Relaxed structures from a DFT study of MeOH adsorbed on TiN(111), with a full layer of O in the places of the next N

They can include metastable forms and reference structures, such as a clean host or a free molecule. Learned potentials proposed many of the starting structures, and made any amorphous part.

A slab (CH4N36O25Ti48), relaxed in r2SCAN+rVV10 with the first 48 atoms held:
114
Lattice="10.3475 0 0 -5.1737 8.9612 0 0 0 26" pbc="T T F"
O 1.725 0 5
O 6.898 0 5
O -0.862 1.494 5
O 4.311 1.494 5
O 1.725 2.987 5
O 6.898 2.987 5
O -0.862 4.481 5
O 4.311 4.481 5
O -3.449 5.974 5
O 1.725 5.974 5
O -0.862 7.468 5
O 4.311 7.468 5
Ti 3.449 0 5.95
Ti 8.623 0 5.95
Ti 0.862 1.494 5.95
Ti 6.036 1.494 5.95
Ti -1.725 2.987 5.95
Ti 3.449 2.987 5.95
Ti 0.862 4.481 5.95
Ti 6.036 4.481 5.95
Ti -1.725 5.974 5.95
Ti 3.449 5.974 5.95
Ti -4.311 7.468 5.95
Ti 0.862 7.468 5.95
N 0 0 7.17
N 5.174 0 7.17
N 2.587 1.494 7.17
N 7.761 1.494 7.17
N 0 2.987 7.17
N 5.174 2.987 7.17
N -2.587 4.481 7.17
N 2.587 4.481 7.17
N 0 5.974 7.17
N 5.174 5.974 7.17
N -2.587 7.468 7.17
N 2.587 7.468 7.17
Ti 1.725 0 8.389
Ti 6.898 0 8.389
Ti -0.862 1.494 8.389
Ti 4.311 1.494 8.389
Ti 1.725 2.987 8.389
Ti 6.898 2.987 8.389
Ti -0.862 4.481 8.389
Ti 4.311 4.481 8.389
Ti -3.449 5.974 8.389
Ti 1.725 5.974 8.389
Ti -0.862 7.468 8.389
Ti 4.311 7.468 8.389
N 3.449 0.006 9.615
N 8.625 0.002 9.608
N 0.867 1.497 9.615
N 6.035 1.497 9.615
N 3.451 2.99 9.608
N 8.618 2.988 9.594
N 0.866 4.481 9.615
N 6.032 4.48 9.616
N -1.724 5.976 9.608
N 3.451 5.97 9.616
N -4.309 7.472 9.594
N 0.865 7.464 9.594
Ti 7.77 1.512 10.823
Ti -0.026 2.991 10.802
Ti 5.14 2.99 10.848
Ti -2.578 4.466 10.82
Ti 2.606 4.454 10.848
Ti 0.011 5.991 10.822
Ti 5.188 6 10.808
Ti -2.604 7.475 10.819
Ti 2.57 7.468 10.818
Ti 0.016 8.941 10.801
Ti -5.159 8.951 10.82
Ti 2.607 1.529 10.854
N -0.87 1.504 12.05
N 6.913 2.99 12.047
N -0.873 4.475 12.049
N 1.72 5.989 12.045
N -0.85 7.466 12.048
N 4.325 7.473 12.05
N 1.725 8.95 12.049
N -3.454 8.953 12.048
N 4.304 1.512 12.079
N 1.746 2.991 12.082
N 4.299 4.46 12.094
N -3.452 5.988 12.05
Ti 0.845 1.506 13.219
Ti 6.053 1.477 13.217
Ti 0.837 4.487 13.216
Ti 6.05 4.511 13.233
Ti 3.468 6.003 13.229
Ti -1.705 8.953 13.217
Ti 8.627 0.012 13.283
Ti -1.717 5.983 13.282
Ti -1.72 2.998 13.36
Ti -4.302 7.482 13.366
Ti 0.87 7.477 13.359
Ti 3.459 3.007 13.866
O 7.774 1.498 14.228
O -0.001 2.989 14.232
O -2.576 4.479 14.229
O -0.003 5.99 14.227
O 5.178 5.984 14.226
O -2.594 7.463 14.23
O 2.579 7.477 14.228
O 0.003 8.958 14.229
O 5.173 8.952 14.23
O 2.561 1.444 14.259
O 5.251 2.975 14.263
O 2.536 4.551 14.266
O 3.452 3.105 16.081
H 2.578 3.406 16.355
H 4.847 1.693 16.52
H 3.168 1.126 16.696
C 3.85 1.961 16.86
H 3.88 2.24 17.913

A slab (CH4N36O25Ti48), relaxed in r2SCAN+rVV10 with the first 48 atoms held:
114
Lattice="10.3475 0 0 -5.1737 8.9612 0 0 0 26" pbc="T T F"
O 1.725 0 5
O 6.898 0 5
O -0.862 1.494 5
O 4.311 1.494 5
O 1.725 2.987 5
O 6.898 2.987 5
O -0.862 4.481 5
O 4.311 4.481 5
O -3.449 5.974 5
O 1.725 5.974 5
O -0.862 7.468 5
O 4.311 7.468 5
Ti 3.449 0 5.95
Ti 8.623 0 5.95
Ti 0.862 1.494 5.95
Ti 6.036 1.494 5.95
Ti -1.725 2.987 5.95
Ti 3.449 2.987 5.95
Ti 0.862 4.481 5.95
Ti 6.036 4.481 5.95
Ti -1.725 5.974 5.95
Ti 3.449 5.974 5.95
Ti -4.311 7.468 5.95
Ti 0.862 7.468 5.95
N 0 0 7.17
N 5.174 0 7.17
N 2.587 1.494 7.17
N 7.761 1.494 7.17
N 0 2.987 7.17
N 5.174 2.987 7.17
N -2.587 4.481 7.17
N 2.587 4.481 7.17
N 0 5.974 7.17
N 5.174 5.974 7.17
N -2.587 7.468 7.17
N 2.587 7.468 7.17
Ti 1.725 0 8.389
Ti 6.898 0 8.389
Ti -0.862 1.494 8.389
Ti 4.311 1.494 8.389
Ti 1.725 2.987 8.389
Ti 6.898 2.987 8.389
Ti -0.862 4.481 8.389
Ti 4.311 4.481 8.389
Ti -3.449 5.974 8.389
Ti 1.725 5.974 8.389
Ti -0.862 7.468 8.389
Ti 4.311 7.468 8.389
N 3.445 0 9.617
N 8.627 0.001 9.615
N 0.864 1.49 9.616
N 6.036 1.496 9.608
N -1.722 2.984 9.594
N 3.452 2.992 9.594
N 0.864 4.482 9.608
N 6.036 4.487 9.615
N -1.726 5.978 9.615
N 3.454 5.978 9.615
N -4.31 7.47 9.607
N 0.858 7.469 9.594
Ti 2.601 1.519 10.808
Ti 7.771 1.51 10.822
Ti -0.017 2.988 10.818
Ti 5.157 2.995 10.819
Ti -2.571 4.46 10.801
Ti 2.602 4.471 10.82
Ti 0.009 5.992 10.823
Ti -2.62 7.471 10.849
Ti 2.561 7.472 10.802
Ti -5.155 8.934 10.848
Ti 0.009 8.947 10.82
Ti 5.194 6.01 10.854
N -0.867 1.508 12.045
N 1.738 2.993 12.049
N 6.911 2.986 12.048
N -0.862 4.469 12.049
N 4.307 4.472 12.048
N 1.718 5.985 12.05
N -0.848 7.471 12.047
N 1.714 8.956 12.049
N 4.309 1.507 12.05
N -3.456 5.993 12.079
N 4.333 7.471 12.082
N -3.461 8.941 12.094
Ti 3.463 0.03 13.233
Ti 8.597 0.007 13.216
Ti 0.882 1.523 13.229
Ti 6.056 4.472 13.217
Ti -1.708 5.957 13.218
Ti 3.432 5.986 13.218
Ti 6.044 1.502 13.282
Ti 0.867 4.492 13.283
Ti -1.717 2.997 13.359
Ti 3.458 3.001 13.367
Ti 0.867 7.479 13.36
Ti -4.302 7.487 13.867
O 2.591 1.503 14.226
O 7.758 1.509 14.227
O -0.008 2.997 14.228
O 5.167 2.982 14.23
O -2.584 4.478 14.229
O 2.586 4.471 14.23
O 0.013 5.979 14.228
O 2.586 7.47 14.232
O 0.011 8.959 14.229
O 10.296 0.072 14.266
O 5.148 5.924 14.259
O -2.51 7.455 14.264
O -4.312 7.588 16.081
H 5.169 7.915 16.352
H -2.963 6.132 16.519
H 5.69 5.626 16.717
C 6.401 6.438 16.866
H 6.452 6.724 17.916

A slab (CH4N36O25Ti48), relaxed in r2SCAN+rVV10 with the first 48 atoms held:
114
Lattice="10.3475 0 0 -5.1737 8.9612 0 0 0 26" pbc="T T F"
O 1.725 0 5
O 6.898 0 5
O -0.862 1.494 5
O 4.311 1.494 5
O 1.725 2.987 5
O 6.898 2.987 5
O -0.862 4.481 5
O 4.311 4.481 5
O -3.449 5.974 5
O 1.725 5.974 5
O -0.862 7.468 5
O 4.311 7.468 5
Ti 3.449 0 5.95
Ti 8.623 0 5.95
Ti 0.862 1.494 5.95
Ti 6.036 1.494 5.95
Ti -1.725 2.987 5.95
Ti 3.449 2.987 5.95
Ti 0.862 4.481 5.95
Ti 6.036 4.481 5.95
Ti -1.725 5.974 5.95
Ti 3.449 5.974 5.95
Ti -4.311 7.468 5.95
Ti 0.862 7.468 5.95
N 0 0 7.17
N 5.174 0 7.17
N 2.587 1.494 7.17
N 7.761 1.494 7.17
N 0 2.987 7.17
N 5.174 2.987 7.17
N -2.587 4.481 7.17
N 2.587 4.481 7.17
N 0 5.974 7.17
N 5.174 5.974 7.17
N -2.587 7.468 7.17
N 2.587 7.468 7.17
Ti 1.725 0 8.389
Ti 6.898 0 8.389
Ti -0.862 1.494 8.389
Ti 4.311 1.494 8.389
Ti 1.725 2.987 8.389
Ti 6.898 2.987 8.389
Ti -0.862 4.481 8.389
Ti 4.311 4.481 8.389
Ti -3.449 5.974 8.389
Ti 1.725 5.974 8.389
Ti -0.862 7.468 8.389
Ti 4.311 7.468 8.389
N 3.453 0.006 9.593
N 0.863 1.496 9.608
N 6.037 1.5 9.616
N -1.727 2.991 9.616
N 3.454 2.991 9.615
N 0.858 4.481 9.594
N 6.037 4.482 9.607
N -1.728 5.973 9.615
N 3.453 5.975 9.615
N -4.31 7.465 9.615
N 0.864 7.47 9.608
N 3.451 8.959 9.595
Ti 5.157 0.008 10.819
Ti 10.33 0.001 10.819
Ti 2.601 1.483 10.817
Ti 7.775 1.474 10.808
Ti 0.007 3.005 10.826
Ti 2.561 4.483 10.802
Ti 7.727 4.485 10.849
Ti 5.194 5.947 10.847
Ti 0.01 5.96 10.817
Ti -2.571 7.495 10.801
Ti 2.599 7.483 10.825
Ti 5.194 3.023 10.855
N 1.738 0.005 12.047
N 4.307 1.484 12.047
N 1.714 2.996 12.048
N -0.848 4.482 12.047
N -0.863 7.484 12.046
N 4.307 7.481 12.046
N 9.483 1.484 12.053
N 6.887 3.012 12.093
N 4.333 4.482 12.082
N 1.717 5.967 12.051
N 6.891 5.96 12.08
N 1.736 8.959 12.051
Ti 6.054 1.478 13.226
Ti -1.709 2.972 13.231
Ti 3.424 2.994 13.214
Ti -1.71 6.005 13.218
Ti 3.432 5.976 13.22
Ti -4.291 7.489 13.219
Ti 0.862 1.505 13.283
Ti 0.875 7.476 13.283
Ti 3.455 0.012 13.365
Ti 8.634 0.009 13.361
Ti 0.867 4.496 13.36
Ti 6.045 4.471 13.867
O 10.344 0.003 14.229
O 2.582 1.48 14.229
O 7.762 1.488 14.228
O 0.015 2.994 14.229
O 2.586 4.479 14.232
O 0.009 5.974 14.228
O -2.582 7.475 14.227
O 2.588 7.479 14.228
O -0.012 8.95 14.23
O 5.123 2.922 14.266
O -2.51 4.498 14.263
O 5.148 6.03 14.26
O 6.037 4.367 16.081
H 5.168 4.049 16.353
H -2.946 5.809 16.518
H 5.712 6.335 16.71
C 6.414 5.515 16.864
H 6.459 5.232 17.915

A slab (CH4N36O25Ti48), relaxed in r2SCAN+rVV10 with the first 48 atoms held:
114
Lattice="10.3475 0 0 -5.1737 8.9612 0 0 0 26" pbc="T T F"
O 1.725 0 5
O 6.898 0 5
O -0.862 1.494 5
O 4.311 1.494 5
O 1.725 2.987 5
O 6.898 2.987 5
O -0.862 4.481 5
O 4.311 4.481 5
O -3.449 5.974 5
O 1.725 5.974 5
O -0.862 7.468 5
O 4.311 7.468 5
Ti 3.449 0 5.95
Ti 8.623 0 5.95
Ti 0.862 1.494 5.95
Ti 6.036 1.494 5.95
Ti -1.725 2.987 5.95
Ti 3.449 2.987 5.95
Ti 0.862 4.481 5.95
Ti 6.036 4.481 5.95
Ti -1.725 5.974 5.95
Ti 3.449 5.974 5.95
Ti -4.311 7.468 5.95
Ti 0.862 7.468 5.95
N 0 0 7.17
N 5.174 0 7.17
N 2.587 1.494 7.17
N 7.761 1.494 7.17
N 0 2.987 7.17
N 5.174 2.987 7.17
N -2.587 4.481 7.17
N 2.587 4.481 7.17
N 0 5.974 7.17
N 5.174 5.974 7.17
N -2.587 7.468 7.17
N 2.587 7.468 7.17
Ti 1.725 0 8.389
Ti 6.898 0 8.389
Ti -0.862 1.494 8.389
Ti 4.311 1.494 8.389
Ti 1.725 2.987 8.389
Ti 6.898 2.987 8.389
Ti -0.862 4.481 8.389
Ti 4.311 4.481 8.389
Ti -3.449 5.974 8.389
Ti 1.725 5.974 8.389
Ti -0.862 7.468 8.389
Ti 4.311 7.468 8.389
N 3.446 -0.001 9.615
N 8.627 0 9.616
N 0.863 1.49 9.615
N 6.037 1.495 9.608
N -1.722 2.984 9.594
N 3.452 2.993 9.593
N 0.864 4.483 9.608
N 6.036 4.487 9.615
N -1.726 5.978 9.615
N 3.454 5.978 9.616
N -4.311 7.47 9.607
N 0.859 7.468 9.595
Ti 2.602 1.521 10.801
Ti 7.773 1.509 10.826
Ti -0.017 2.989 10.817
Ti 5.157 2.994 10.817
Ti -2.572 4.46 10.802
Ti 2.602 4.471 10.819
Ti 0.007 5.992 10.825
Ti -2.62 7.471 10.847
Ti 2.563 7.471 10.808
Ti -5.153 8.935 10.849
Ti 0.009 8.947 10.819
Ti 5.194 6.009 10.855
N -0.868 1.507 12.047
N 4.309 1.508 12.047
N 1.738 2.995 12.046
N 6.911 2.983 12.048
N 4.305 4.471 12.047
N -0.849 7.47 12.046
N -0.865 4.471 12.051
N -3.459 5.994 12.082
N 1.717 5.984 12.051
N 4.339 7.47 12.093
N -3.458 8.948 12.08
N 1.717 8.955 12.053
Ti 3.457 0.029 13.219
Ti 8.602 0.006 13.231
Ti 0.881 1.522 13.218
Ti 6.055 4.462 13.214
Ti -1.714 5.96 13.22
Ti 3.426 5.982 13.226
Ti 6.046 1.499 13.283
Ti 0.863 4.496 13.283
Ti -1.714 2.999 13.36
Ti 3.457 2.998 13.366
Ti 0.864 7.482 13.361
Ti 6.023 7.47 13.867
O 2.59 1.502 14.227
O 7.759 1.51 14.229
O -0.005 2.995 14.228
O 5.164 2.976 14.229
O 2.583 4.465 14.23
O 7.759 4.479 14.232
O 0.009 5.981 14.228
O 2.581 7.466 14.228
O 0.004 8.96 14.229
O -0.023 0.075 14.263
O 5.142 5.897 14.266
O -2.525 7.473 14.259
O 5.938 7.411 16.081
H 6.086 6.497 16.352
H 1.355 0.345 16.517
H -2.535 8.089 16.715
C -3.594 8.302 16.866
H -3.868 8.204 17.916

A slab (CH4N36O25Ti48), relaxed in rev-vdW-DF2 with the first 48 atoms held:
114
Lattice="10.362 0 0 -5.181 8.9737 0 0 0 26.0364" pbc="T T F"
O 1.727 0 5.007
O 6.908 0 5.007
O -0.863 1.496 5.007
O 4.317 1.496 5.007
O 1.727 2.991 5.007
O 6.908 2.991 5.007
O -0.863 4.487 5.007
O 4.317 4.487 5.007
O -3.454 5.982 5.007
O 1.727 5.982 5.007
O -0.863 7.479 5.007
O 4.317 7.479 5.007
Ti 3.454 0 5.958
Ti 8.635 0 5.958
Ti 0.863 1.496 5.958
Ti 6.045 1.496 5.958
Ti -1.727 2.991 5.958
Ti 3.454 2.991 5.958
Ti 0.863 4.487 5.958
Ti 6.045 4.487 5.958
Ti -1.727 5.982 5.958
Ti 3.454 5.982 5.958
Ti -4.317 7.479 5.958
Ti 0.863 7.479 5.958
N 0 0 7.18
N 5.181 0 7.18
N 2.591 1.496 7.18
N 7.772 1.496 7.18
N 0 2.991 7.18
N 5.181 2.991 7.18
N -2.591 4.487 7.18
N 2.591 4.487 7.18
N 0 5.982 7.18
N 5.181 5.982 7.18
N -2.591 7.479 7.18
N 2.591 7.479 7.18
Ti 1.727 0 8.401
Ti 6.908 0 8.401
Ti -0.863 1.496 8.401
Ti 4.317 1.496 8.401
Ti 1.727 2.991 8.401
Ti 6.908 2.991 8.401
Ti -0.863 4.487 8.401
Ti 4.317 4.487 8.401
Ti -3.454 5.982 8.401
Ti 1.727 5.982 8.401
Ti -0.863 7.479 8.401
Ti 4.317 7.479 8.401
N 3.454 0.006 9.627
N 8.637 0.002 9.621
N 0.868 1.499 9.627
N 6.043 1.5 9.627
N 3.455 2.994 9.621
N 8.631 2.993 9.608
N 0.868 4.488 9.627
N 6.041 4.487 9.629
N -1.727 5.985 9.621
N 3.456 5.979 9.628
N -4.315 7.482 9.609
N 0.867 7.475 9.608
Ti 7.78 1.512 10.837
Ti -0.022 2.995 10.818
Ti -2.583 4.476 10.836
Ti 0.009 5.997 10.836
Ti 5.194 6.005 10.823
Ti -2.604 7.485 10.834
Ti 2.577 7.48 10.834
Ti -5.168 8.966 10.835
Ti 0.014 8.957 10.817
Ti 2.609 1.528 10.865
Ti 5.152 2.995 10.861
Ti 2.608 4.464 10.861
N -0.87 1.506 12.064
N 4.308 1.518 12.096
N 1.753 2.995 12.099
N 6.921 2.994 12.061
N -0.874 4.482 12.063
N 4.304 4.463 12.11
N -3.457 5.996 12.065
N 1.723 5.996 12.059
N -0.851 7.476 12.062
N 4.33 7.484 12.064
N -3.458 8.966 12.062
N 1.728 8.963 12.062
Ti 0.844 1.508 13.238
Ti 6.061 1.477 13.237
Ti 0.836 4.493 13.235
Ti 3.474 6.013 13.248
Ti -1.707 8.963 13.236
Ti 8.639 0.011 13.302
Ti 6.059 4.518 13.252
Ti -1.72 5.991 13.302
Ti -1.723 3.001 13.369
Ti -4.308 7.492 13.375
Ti 0.871 7.486 13.368
Ti 3.463 3.01 13.878
O 2.563 1.442 14.285
O 7.784 1.5 14.254
O 0.001 2.993 14.257
O 5.26 2.979 14.288
O -2.58 4.486 14.255
O 2.538 4.56 14.29
O -0.003 5.997 14.254
O 5.184 5.99 14.251
O -2.596 7.474 14.256
O 2.583 7.487 14.254
O 0.003 8.972 14.254
O 5.18 8.966 14.256
O 3.454 3.116 16.125
H 2.581 3.461 16.391
H 4.798 1.65 16.597
H 3.085 1.142 16.756
C 3.8 1.96 16.923
H 3.827 2.248 17.982

A slab (CH4N36O25Ti48), relaxed in vdW-DF2 with the first 48 atoms held:
114
Lattice="10.6041 0 0 -5.3021 9.1834 0 0 0 26.6448" pbc="T T F"
O 1.768 0 5.124
O 7.069 0 5.124
O -0.883 1.531 5.124
O 4.418 1.531 5.124
O 1.768 3.061 5.124
O 7.069 3.061 5.124
O -0.883 4.592 5.124
O 4.418 4.592 5.124
O -3.535 6.122 5.124
O 1.768 6.122 5.124
O -0.883 7.653 5.124
O 4.418 7.653 5.124
Ti 3.534 0 6.098
Ti 8.837 0 6.098
Ti 0.883 1.531 6.098
Ti 6.186 1.531 6.098
Ti -1.768 3.061 6.098
Ti 3.534 3.061 6.098
Ti 0.883 4.592 6.098
Ti 6.186 4.592 6.098
Ti -1.768 6.122 6.098
Ti 3.534 6.122 6.098
Ti -4.418 7.653 6.098
Ti 0.883 7.653 6.098
N 0 0 7.348
N 5.302 0 7.348
N 2.651 1.531 7.348
N 7.953 1.531 7.348
N 0 3.061 7.348
N 5.302 3.061 7.348
N -2.651 4.592 7.348
N 2.651 4.592 7.348
N 0 6.122 7.348
N 5.302 6.122 7.348
N -2.651 7.653 7.348
N 2.651 7.653 7.348
Ti 1.768 0 8.597
Ti 7.069 0 8.597
Ti -0.883 1.531 8.597
Ti 4.418 1.531 8.597
Ti 1.768 3.061 8.597
Ti 7.069 3.061 8.597
Ti -0.883 4.592 8.597
Ti 4.418 4.592 8.597
Ti -3.535 6.122 8.597
Ti 1.768 6.122 8.597
Ti -0.883 7.653 8.597
Ti 4.418 7.653 8.597
N 3.535 3.064 9.838
N 8.824 3.063 9.826
N 0.892 7.642 9.825
N -4.412 7.664 9.825
N 3.535 0.004 9.851
N 8.837 0.001 9.857
N 0.887 1.533 9.851
N 6.185 1.535 9.851
N 0.888 4.593 9.852
N 6.183 4.59 9.854
N -1.766 6.123 9.857
N 3.534 6.119 9.854
Ti 7.95 1.565 11.1
Ti -0.054 3.064 11.06
Ti 7.947 4.562 11.095
Ti 0.031 6.138 11.102
Ti 5.331 6.174 11.063
Ti 2.627 7.632 11.096
Ti -2.675 7.676 11.092
Ti 0.028 9.137 11.057
Ti -5.27 9.174 11.093
Ti 2.687 1.595 11.152
Ti 5.235 3.064 11.151
Ti 2.687 4.535 11.154
N 4.449 1.484 12.301
N 9.712 1.543 12.35
N 1.712 3.065 12.305
N 4.446 4.641 12.311
N -0.869 7.652 12.349
N -3.538 9.179 12.349
N 7.078 3.064 12.353
N -0.892 4.582 12.355
N -3.539 6.138 12.35
N 1.765 6.13 12.355
N 4.433 7.656 12.35
N 1.763 9.171 12.354
Ti 3.558 0.036 13.504
Ti 6.151 1.538 13.513
Ti 0.904 1.569 13.509
Ti 0.907 4.567 13.52
Ti 6.149 4.595 13.519
Ti 3.555 6.094 13.521
Ti 8.841 0.012 13.613
Ti -1.757 6.131 13.613
Ti -1.757 3.074 13.79
Ti -4.417 7.652 13.792
Ti 0.89 7.67 13.787
O 7.971 1.542 14.57
O -0.007 3.06 14.591
O -2.634 4.586 14.571
O -0.001 6.147 14.572
O 5.31 6.135 14.587
O -2.667 7.649 14.575
O 2.637 7.666 14.573
O 0.001 9.18 14.596
O 5.305 9.166 14.572
O 2.65 1.529 14.693
O 5.314 3.059 14.722
O 2.644 4.603 14.742
Ti 3.537 3.063 15.171
H 4.776 1.09 17.118
O 3.508 2.728 17.265
H 3.072 0.657 17.423
C 3.881 1.335 17.682
H 2.707 3.008 17.739
H 4.084 1.353 18.75

A slab (CH4N36O25Ti48), relaxed in RPBE with the first 48 atoms held:
114
Lattice="10.4686 0 0 -5.2343 9.066 0 0 0 26.3042" pbc="T T F"
O 1.745 0 5.059
O 6.979 0 5.059
O -0.872 1.512 5.059
O 4.361 1.512 5.059
O 1.745 3.022 5.059
O 6.979 3.022 5.059
O -0.872 4.533 5.059
O 4.361 4.533 5.059
O -3.489 6.044 5.059
O 1.745 6.044 5.059
O -0.872 7.555 5.059
O 4.361 7.555 5.059
Ti 3.489 0 6.02
Ti 8.724 0 6.02
Ti 0.872 1.512 6.02
Ti 6.107 1.512 6.02
Ti -1.745 3.022 6.02
Ti 3.489 3.022 6.02
Ti 0.872 4.533 6.02
Ti 6.107 4.533 6.02
Ti -1.745 6.044 6.02
Ti 3.489 6.044 6.02
Ti -4.361 7.555 6.02
Ti 0.872 7.555 6.02
N 0 0 7.254
N 5.234 0 7.254
N 2.617 1.512 7.254
N 7.852 1.512 7.254
N 0 3.022 7.254
N 5.234 3.022 7.254
N -2.617 4.533 7.254
N 2.617 4.533 7.254
N 0 6.044 7.254
N 5.234 6.044 7.254
N -2.617 7.555 7.254
N 2.617 7.555 7.254
Ti 1.745 0 8.487
Ti 6.979 0 8.487
Ti -0.872 1.512 8.487
Ti 4.361 1.512 8.487
Ti 1.745 3.022 8.487
Ti 6.979 3.022 8.487
Ti -0.872 4.533 8.487
Ti 4.361 4.533 8.487
Ti -3.489 6.044 8.487
Ti 1.745 6.044 8.487
Ti -0.872 7.555 8.487
Ti 4.361 7.555 8.487
N 3.489 0.005 9.727
N 8.724 0.003 9.73
N 0.878 1.513 9.727
N 6.105 1.517 9.727
N 3.491 3.024 9.719
N 8.712 3.023 9.704
N 0.878 4.535 9.726
N 6.103 4.53 9.729
N -1.744 6.045 9.73
N 3.489 6.04 9.728
N 0.88 7.546 9.704
N -4.355 7.566 9.704
Ti -0.042 3.024 10.917
Ti 5.258 6.084 10.917
Ti 0.022 9.031 10.916
Ti 7.848 1.538 10.961
Ti 2.646 1.561 11.008
Ti 5.183 3.026 11.005
Ti 2.646 4.49 11.004
Ti 7.847 4.51 10.953
Ti 0.024 6.056 10.959
Ti 2.6 7.54 10.951
Ti -2.635 7.575 10.952
Ti -5.208 9.061 10.953
N -0.879 1.522 12.196
N 4.385 1.479 12.165
N 1.706 3.026 12.164
N 6.987 3.025 12.201
N -0.88 4.527 12.199
N 4.383 4.57 12.169
N -3.493 6.057 12.195
N 1.742 6.054 12.197
N -0.861 7.554 12.195
N 4.374 7.56 12.193
N -3.492 9.062 12.198
N 1.743 9.058 12.199
Ti 3.524 0.026 13.339
Ti 6.075 1.508 13.349
Ti 0.879 1.554 13.34
Ti 0.881 4.505 13.342
Ti 6.075 4.552 13.349
Ti 3.523 6.031 13.343
Ti 8.727 0.017 13.46
Ti -1.73 6.054 13.46
Ti -1.742 3.039 13.561
Ti -4.354 7.566 13.565
Ti 0.886 7.568 13.557
O 7.873 1.517 14.404
O -0.007 3.022 14.42
O -2.598 4.533 14.405
O -0.004 6.065 14.405
O 5.241 6.059 14.414
O -2.63 7.541 14.408
O 2.608 7.57 14.405
O 5.23 9.047 14.408
O 0.003 9.058 14.419
O 2.609 1.491 14.551
O 5.263 3.021 14.573
O 2.601 4.565 14.566
Ti 3.487 3.029 14.936
O 3.173 3.092 17.052
H 2.499 3.761 17.265
H 3.762 1.199 17.625
H 1.982 1.428 17.588
C 2.942 1.885 17.858
H 2.972 2.161 18.919

A slab (N36O24Ti48), relaxed in vdW-DF2 with the first 48 atoms held:
108
Lattice="10.6041 0 0 -5.3021 9.1834 0 0 0 26.6448" pbc="T T F"
O 1.768 0 5.124
O 7.069 0 5.124
O -0.883 1.531 5.124
O 4.418 1.531 5.124
O 1.768 3.061 5.124
O 7.069 3.061 5.124
O -0.883 4.592 5.124
O 4.418 4.592 5.124
O -3.535 6.122 5.124
O 1.768 6.122 5.124
O -0.883 7.653 5.124
O 4.418 7.653 5.124
Ti 3.534 0 6.098
Ti 8.837 0 6.098
Ti 0.883 1.531 6.098
Ti 6.186 1.531 6.098
Ti -1.768 3.061 6.098
Ti 3.534 3.061 6.098
Ti 0.883 4.592 6.098
Ti 6.186 4.592 6.098
Ti -1.768 6.122 6.098
Ti 3.534 6.122 6.098
Ti -4.418 7.653 6.098
Ti 0.883 7.653 6.098
N 0 0 7.348
N 5.302 0 7.348
N 2.651 1.531 7.348
N 7.953 1.531 7.348
N 0 3.061 7.348
N 5.302 3.061 7.348
N -2.651 4.592 7.348
N 2.651 4.592 7.348
N 0 6.122 7.348
N 5.302 6.122 7.348
N -2.651 7.653 7.348
N 2.651 7.653 7.348
Ti 1.768 0 8.597
Ti 7.069 0 8.597
Ti -0.883 1.531 8.597
Ti 4.418 1.531 8.597
Ti 1.768 3.061 8.597
Ti 7.069 3.061 8.597
Ti -0.883 4.592 8.597
Ti 4.418 4.592 8.597
Ti -3.535 6.122 8.597
Ti 1.768 6.122 8.597
Ti -0.883 7.653 8.597
Ti 4.418 7.653 8.597
N 3.535 3.062 9.836
N 8.825 3.063 9.827
N 0.891 7.643 9.827
N -4.411 7.665 9.826
N 3.535 0.005 9.851
N 8.837 0.002 9.858
N 0.888 1.533 9.851
N 6.183 1.534 9.85
N 0.888 4.592 9.85
N 6.182 4.589 9.851
N -1.766 6.123 9.858
N 3.534 6.118 9.851
Ti 7.947 1.564 11.097
Ti -0.055 3.062 11.058
Ti 5.235 3.065 11.15
Ti 2.687 4.536 11.15
Ti 7.944 4.562 11.091
Ti 0.033 6.134 11.097
Ti 5.333 6.176 11.059
Ti 2.63 7.63 11.09
Ti -2.673 7.678 11.091
Ti 0.028 9.136 11.058
Ti -5.269 9.178 11.091
Ti 2.687 1.594 11.153
N -0.89 1.543 12.349
N 4.447 1.487 12.307
N 1.715 3.064 12.307
N 7.076 3.063 12.35
N 4.446 4.64 12.307
N -3.54 6.136 12.347
N 1.766 6.129 12.35
N -0.87 7.653 12.349
N 4.433 7.656 12.347
N -0.892 4.582 12.352
N -3.536 9.182 12.35
N 1.763 9.172 12.352
Ti 3.549 0.051 13.527
Ti 0.921 1.568 13.527
Ti 6.142 1.554 13.528
Ti 0.925 4.565 13.527
Ti 6.142 4.583 13.526
Ti 3.549 6.08 13.526
Ti 8.839 0.015 13.616
Ti -1.756 6.132 13.616
Ti -1.751 3.076 13.794
Ti 6.182 7.648 13.796
Ti 0.888 7.675 13.793
O 7.974 1.54 14.556
O -0.009 3.062 14.579
O -2.633 4.589 14.558
O -0.002 6.145 14.556
O 5.309 6.134 14.577
O -2.666 7.64 14.559
O 2.64 7.667 14.558
O 0.005 9.176 14.579
O 5.298 9.164 14.559
O 2.635 1.504 14.729
O 5.339 3.064 14.731
O 2.635 4.625 14.731
Ti 3.537 3.065 15.142
